Relaxed structures from a DFT study of these cases:
- an O vacancy with added 2 F near the interface of amorphous HfO2 on amorphous In2O3
- an O vacancy near the interface of amorphous HfO2 on amorphous In2O3

They can include metastable forms and reference structures, such as a clean host or a free molecule. Learned potentials proposed many of the starting structures, and made any amorphous part.

A periodic cell (F2Hf40In52O157), relaxed in r2SCAN:
251
Lattice="11 0 0 0 11 0 0 0 26.2338" pbc="T T T"
O 7.839 3.704 0.034
O 9.49 7.122 0.149
O 10.948 9.478 0.086
Hf 5.659 5.421 0.349
O 0.046 4.589 0.39
O 5.774 9.523 0.352
In 1.863 5.706 0.518
O 3.956 6.406 0.499
In 9.832 0.213 0.629
O 1.068 0.815 0.625
O 7.71 0.944 0.824
O 2.742 3.678 1.014
O 2.829 9.616 1.164
In 5.713 0.35 1.433
In 0.77 2.918 1.438
In 4.368 8.235 1.434
O 6.515 7.188 1.54
O 8.626 9.323 1.518
O 3.786 1.264 1.612
O 9.911 1.989 1.914
In 10.669 8.276 1.862
In 7.934 2.846 2.14
O 5.597 4.575 2.138
O 1.483 7.195 2.058
In 2.11 0.124 2.463
O 6.087 2.008 2.706
In 4.175 3.053 2.735
O 0.998 4.712 2.925
O 8.244 4.718 3.077
O 0.178 10.155 3.077
In 7.513 9.161 3.227
O 1.386 1.937 3.317
O 5.628 10.141 3.267
In 6.467 5.955 3.449
O 4.291 7.424 3.401
In 10.153 5.322 3.646
O 9.987 7.444 3.707
In 2.355 6.404 3.767
In 10.302 1.404 3.928
O 8.258 1.958 4.142
O 3.492 4.494 4.196
O 7.134 7.601 4.454
O 2.688 10.529 4.507
In 6.346 0.896 4.606
O 4.335 1.975 4.68
In 1.566 3.586 4.692
O 10.417 3.402 4.798
In 4.26 9.015 4.834
O 7.934 10.366 4.899
In 0.794 9.553 5.026
O 2.252 8.013 5.248
O 6.408 5.004 5.421
In 8.289 3.581 5.528
O 1.253 5.581 5.566
In 8.916 7.538 5.613
O 10.734 0.452 5.707
O 9.218 5.505 5.683
In 4.804 3.689 5.831
In 3.199 0.842 6.146
O 6.687 2.373 6.24
O 5.109 10.667 6.176
O 1.841 2.543 6.468
O 10.364 8.864 6.459
O 4.614 7.893 6.637
In 9 10.535 6.647
In 10.747 4.949 7.02
In 2.618 6.714 6.977
O 4.17 5.175 7.241
In 6.011 6.315 7.157
O 7.569 7.872 7.177
O 9.635 3.107 7.445
In 0.324 1.582 7.542
O 4.212 2.309 7.49
O 1.889 10.877 7.622
In 6.007 1.351 7.903
In 5.727 9.313 7.87
O 1.562 5.01 8.136
O 7.414 10.748 8.069
O 10.082 6.45 8.328
O 10.123 0.092 8.391
In 2.963 3.597 8.541
O 7.282 5.131 8.601
O 1.701 7.687 8.562
In 0.387 9.27 8.572
O 4.716 10.926 9.033
In 8.27 7.164 9.08
O 5.948 7.633 9.113
O 1.507 2.15 9.374
In 8.71 3.499 9.351
In 2.672 0.335 9.611
O 6.628 2.36 9.634
In 0.712 6.063 9.714
O 9.572 8.853 9.684
O 10.457 4.365 10.013
In 8.634 10.8 9.988
O 4.041 4.186 10.182
In 6.035 4.462 10.183
O 1.354 9.972 10.441
O 9.336 1.804 10.631
In 5.587 0.798 10.891
O 6.696 9.998 10.857
In 0.366 2.871 11.095
O 7.931 7.305 11.181
In 5.689 8 11.165
O 7.836 4.256 11.307
O 3.58 7.439 11.266
O 3.607 1.116 11.359
O 1.682 4.726 11.544
O 0.48 7.15 11.452
O 5.741 5.893 11.728
In 9.706 8.271 11.797
In 2.007 8.611 11.875
In 3.662 5.42 11.954
O 9.06 10.294 12.051
In 8.291 2.58 12.427
O 6.736 1.186 12.534
In 7.679 5.866 12.736
O 0.977 1.593 12.753
O 10.245 3.679 12.88
In 0.237 5.512 12.946
In 3.057 2.246 13.047
O 4.47 3.71 13.113
O 5.851 8.668 13.191
In 7.219 10.248 13.218
O 0.223 9.047 13.281
O 9.513 6.795 13.4
In 10.495 10.988 13.355
O 3.148 9.11 13.556
O 9.279 1.573 14.018
O 7.221 3.503 14.177
O 1.623 3.947 14.232
O 3.983 6.104 14.162
O 3.682 1.045 14.631
Hf 0.144 2.676 14.601
O 6.712 6.045 14.568
Hf 4.543 8.112 14.709
O 8.771 9.334 14.651
Hf 5.414 4.333 14.798
O 0.789 6.43 14.762
In 2.269 10.473 14.828
Hf 10.456 8.034 15.117
O 6.911 0.358 15.178
O 0.526 0.588 15.151
Hf 2.459 5.526 15.524
Hf 7.958 2.216 15.608
O 9.703 3.658 15.643
O 1.217 8.858 15.68
O 6.193 8.454 15.842
O 3.611 3.869 15.927
O 3.878 9.778 16.099
Hf 4.955 0.629 16.219
O 9.22 6.53 16.248
O 5.921 2.615 16.265
O 3.369 7.211 16.336
Hf 7.151 6.847 16.44
Hf 8.126 10.084 16.477
O 9.179 0.84 16.579
O 0.911 2.51 16.628
O 5.72 5.365 16.699
O 10.055 9.297 16.865
Hf 9.411 4.759 17.277
Hf 2.279 8.565 17.345
Hf 0.106 0.837 17.415
O 1.837 5.114 17.415
O 8.078 3.231 17.465
O 6.275 10.754 17.548
O 3.71 1.185 17.672
Hf 2.612 3.155 17.669
O 7.854 8.38 17.745
O 1.534 10.477 17.821
Hf 6.274 3.982 17.982
O 0.695 7.472 18.082
O 7.665 5.615 18.241
O 4.416 3.544 18.546
O 10.647 4.531 18.786
Hf 9.971 8.608 18.816
O 8.591 10.383 18.764
O 10.092 1.625 19.047
O 1.525 1.712 18.992
Hf 6.694 9.617 19.094
O 3.015 9.014 19.228
O 5.868 7.806 19.313
Hf 2.911 0.144 19.377
Hf 1.22 5.842 19.361
O 2.183 3.963 19.65
F 3.188 6.472 19.676
O 8.998 7.262 19.928
O 6.214 4.368 20.077
O 4.913 10.314 20.094
Hf 0.253 2.962 20.163
Hf 7.12 6.363 20.209
O 10.579 9.933 20.205
Hf 8.975 0.592 20.434
Hf 4.176 3.604 20.544
O 3.87 1.631 20.579
O 7.19 1.747 20.608
O 0.465 7.417 20.565
Hf 4.254 8.109 20.674
O 7.332 10.221 20.978
O 0.3 4.92 21.182
O 8.433 5.141 21.302
O 1.955 10.799 21.253
O 9.57 2.507 21.355
O 5.419 6.533 21.395
Hf 5.669 0.638 21.549
Hf 0.874 9.095 21.682
Hf 7.436 3.466 21.811
Hf 9.908 6.521 21.822
O 1.104 2.479 22.001
O 3.195 4.624 21.985
O 7.693 7.647 22.008
O 2.712 8.034 21.975
O 5.37 2.832 22.183
F 5.235 8.889 22.309
O 9.359 0.12 22.389
O 10.041 8.511 22.556
O 4.212 0.149 22.832
Hf 2.38 1.066 22.937
Hf 8.102 9.533 22.914
Hf 1.303 4.439 23.045
O 6.462 4.805 23.176
O 0.704 6.476 23.169
Hf 10.157 1.819 23.35
Hf 6.385 6.816 23.335
O 6.712 0.099 23.362
O 8.091 2.653 23.495
Hf 4.44 4.359 23.609
O 9.27 6.354 23.844
O 1.177 9.102 23.782
O 0.741 0.671 23.94
O 2.96 2.816 23.878
O 4.512 6.432 23.894
Hf 2.614 7.309 23.946
O 10.665 3.728 23.975
O 6.558 8.681 24.326
O 2.496 5.227 24.52
Hf 5.065 10.286 24.51
Hf 10.517 7.928 24.645
O 3.578 8.89 24.842
O 8.885 9.207 24.8
O 3.132 0.392 24.974
O 9.306 1.227 25.107
Hf 7.41 1.959 25.258
In 9.392 4.979 25.445
O 6.981 6.382 25.369
O 5.536 1.093 25.534
O 5.047 3.822 25.494
O 1.347 7.444 25.588
Hf 1.836 10 25.633
In 3.549 2.223 25.906
Hf 7.586 8.203 26.177

A periodic cell (F2Hf40In52O157), relaxed in HSE06:
251
Lattice="11 0 0 0 11 0 0 0 26.2338" pbc="T T T"
O 7.872 3.668 0.017
O 9.462 7.11 0.15
O 10.928 9.477 0.091
O 0.047 4.56 0.378
Hf 5.617 5.452 0.352
O 5.737 9.522 0.372
In 1.838 5.693 0.514
O 3.913 6.424 0.498
In 9.825 0.211 0.635
O 1.044 0.827 0.623
O 7.712 0.929 0.825
O 2.728 3.67 1.009
O 2.783 9.639 1.151
In 5.703 0.362 1.432
In 0.762 2.91 1.44
In 4.307 8.254 1.411
O 6.484 7.16 1.518
O 8.602 9.301 1.537
O 3.78 1.278 1.617
O 9.905 1.968 1.932
In 10.661 8.274 1.865
O 1.452 7.168 2.049
In 7.941 2.84 2.127
O 5.583 4.597 2.14
In 2.088 0.134 2.456
O 6.093 2.024 2.688
In 4.181 3.07 2.725
O 0.979 4.699 2.923
O 8.28 4.731 2.99
O 0.189 10.128 3.07
In 7.493 9.216 3.243
O 1.362 1.938 3.316
O 5.634 10.196 3.28
In 6.554 5.936 3.412
O 4.217 7.52 3.379
In 10.153 5.314 3.638
O 10.015 7.42 3.709
In 2.34 6.431 3.761
In 10.29 1.452 3.952
O 8.251 2.018 4.153
O 3.476 4.512 4.175
O 7.174 7.601 4.399
O 2.664 10.557 4.516
In 6.335 0.939 4.6
O 4.34 2.018 4.674
In 1.571 3.599 4.676
O 10.425 3.422 4.827
In 4.22 9.054 4.832
O 7.916 10.418 4.898
In 0.776 9.567 5.016
O 2.225 8.03 5.254
O 6.41 5.023 5.402
In 8.29 3.584 5.575
O 1.265 5.588 5.56
In 8.925 7.53 5.589
O 10.709 0.461 5.699
O 9.21 5.5 5.664
In 4.796 3.733 5.813
In 3.195 0.878 6.135
O 6.676 2.393 6.243
O 5.082 10.704 6.169
O 1.819 2.542 6.442
O 10.34 8.881 6.432
O 4.615 7.938 6.619
In 8.988 10.538 6.64
In 10.753 4.954 6.989
In 2.603 6.734 6.963
In 6 6.35 7.136
O 7.574 7.854 7.143
O 4.163 5.225 7.206
In 0.323 1.586 7.534
O 4.202 2.361 7.47
O 9.635 3.131 7.46
O 1.886 10.913 7.626
In 5.989 1.38 7.895
In 5.707 9.353 7.856
O 7.4 10.769 8.045
O 1.549 5.016 8.131
O 10.053 6.416 8.314
O 10.116 0.102 8.376
In 2.954 3.62 8.539
O 1.654 7.691 8.525
O 7.264 5.147 8.601
In 0.394 9.306 8.572
O 4.707 10.961 9.013
In 8.263 7.182 9.05
O 5.952 7.682 9.086
O 1.504 2.171 9.369
In 8.717 3.53 9.362
In 2.674 0.365 9.605
O 6.605 2.372 9.626
In 0.677 6.076 9.687
O 9.577 8.864 9.662
O 10.45 4.381 10.045
In 8.627 10.805 9.977
O 4.042 4.226 10.151
In 6.033 4.467 10.17
O 1.391 9.973 10.416
O 9.318 1.817 10.616
O 6.696 10.014 10.819
In 5.595 0.805 10.875
In 0.37 2.89 11.098
O 7.937 7.315 11.147
In 5.685 8.011 11.138
O 3.625 1.136 11.338
O 7.819 4.254 11.313
O 3.583 7.449 11.264
O 0.478 7.161 11.424
O 1.683 4.739 11.549
O 5.74 5.908 11.695
In 9.707 8.277 11.772
In 3.661 5.43 11.933
In 2.003 8.611 11.854
O 9.058 10.291 12.036
In 8.286 2.579 12.423
O 6.751 1.17 12.509
O 0.984 1.606 12.736
In 7.671 5.89 12.698
O 10.244 3.685 12.877
In 0.232 5.518 12.927
In 3.066 2.231 13.035
O 4.443 3.719 13.096
O 5.834 8.691 13.155
In 7.217 10.246 13.204
O 0.208 9.056 13.258
O 9.508 6.799 13.361
In 10.478 10.984 13.356
O 3.122 9.127 13.532
O 9.279 1.571 14.003
O 3.978 6.108 14.146
O 7.197 3.454 14.172
O 1.608 3.959 14.236
O 6.728 6.004 14.536
O 3.674 1.041 14.62
Hf 0.141 2.679 14.584
O 8.763 9.335 14.634
O 0.782 6.439 14.734
Hf 4.515 8.118 14.681
Hf 5.412 4.323 14.779
In 2.261 10.475 14.817
O 0.529 0.592 15.128
Hf 10.446 8.03 15.094
O 6.908 0.346 15.171
Hf 2.451 5.524 15.504
Hf 7.954 2.2 15.603
O 9.689 3.632 15.644
O 1.196 8.873 15.668
O 6.171 8.419 15.796
O 3.61 3.877 15.918
O 3.863 9.778 16.077
Hf 4.949 0.623 16.213
O 9.204 6.507 16.228
O 5.915 2.598 16.267
O 3.342 7.224 16.303
Hf 7.141 6.832 16.412
Hf 8.121 10.069 16.468
O 9.181 0.819 16.571
O 0.912 2.51 16.612
O 5.723 5.348 16.669
O 10.024 9.242 16.855
Hf 9.393 4.745 17.267
Hf 2.261 8.571 17.33
Hf 0.106 0.852 17.408
O 1.833 5.113 17.399
O 8.062 3.222 17.457
O 6.268 10.734 17.531
O 3.7 1.171 17.662
Hf 2.607 3.16 17.654
O 7.812 8.369 17.724
O 1.504 10.472 17.829
Hf 6.261 3.973 17.968
O 0.692 7.471 18.081
O 7.646 5.604 18.225
O 4.408 3.529 18.543
O 10.64 4.524 18.769
Hf 9.958 8.595 18.819
O 8.582 10.358 18.761
O 10.093 1.609 19.046
O 1.522 1.718 18.974
Hf 6.681 9.608 19.087
O 3.027 9.021 19.199
Hf 1.204 5.835 19.347
O 5.858 7.805 19.326
Hf 2.902 0.142 19.371
O 2.174 3.964 19.635
F 3.166 6.479 19.668
O 8.968 7.259 19.923
O 6.201 4.357 20.066
O 4.91 10.314 20.091
Hf 0.247 2.956 20.156
Hf 7.103 6.351 20.208
O 10.559 9.92 20.21
Hf 8.972 0.574 20.435
Hf 4.167 3.591 20.539
O 3.854 1.619 20.588
O 7.187 1.736 20.624
O 0.43 7.411 20.553
Hf 4.236 8.104 20.666
O 7.325 10.213 20.975
O 0.285 4.909 21.167
O 1.942 10.784 21.247
O 8.416 5.13 21.296
O 9.58 2.475 21.352
O 5.402 6.527 21.385
Hf 5.665 0.627 21.55
Hf 0.853 9.085 21.686
Hf 7.412 3.462 21.818
Hf 9.89 6.512 21.821
O 1.107 2.474 21.99
O 3.187 4.606 21.975
O 7.685 7.627 22.026
O 2.689 8.04 21.967
O 5.36 2.823 22.174
F 5.221 8.867 22.301
O 9.348 0.101 22.39
O 10.023 8.492 22.562
O 4.208 0.137 22.834
Hf 2.389 1.068 22.92
Hf 8.088 9.522 22.918
Hf 1.293 4.432 23.029
O 0.704 6.471 23.136
O 6.431 4.807 23.162
Hf 10.156 1.803 23.341
Hf 6.344 6.822 23.333
O 6.697 0.085 23.364
O 8.091 2.642 23.489
Hf 4.417 4.358 23.61
O 1.148 9.085 23.788
O 0.752 0.658 23.922
O 2.957 2.811 23.877
O 9.294 6.318 23.855
O 4.478 6.432 23.89
Hf 2.581 7.309 23.945
O 10.669 3.704 23.965
O 6.53 8.681 24.335
O 2.479 5.219 24.5
Hf 5.046 10.285 24.523
Hf 10.493 7.91 24.649
O 3.537 8.904 24.843
O 8.859 9.177 24.799
O 3.13 0.409 24.977
O 9.308 1.197 25.099
Hf 7.424 1.934 25.252
In 9.401 4.952 25.443
O 6.944 6.379 25.353
O 5.539 1.092 25.541
O 5.026 3.836 25.498
O 1.309 7.404 25.577
Hf 1.805 10.033 25.613
In 3.553 2.231 25.907
Hf 7.572 8.182 26.187
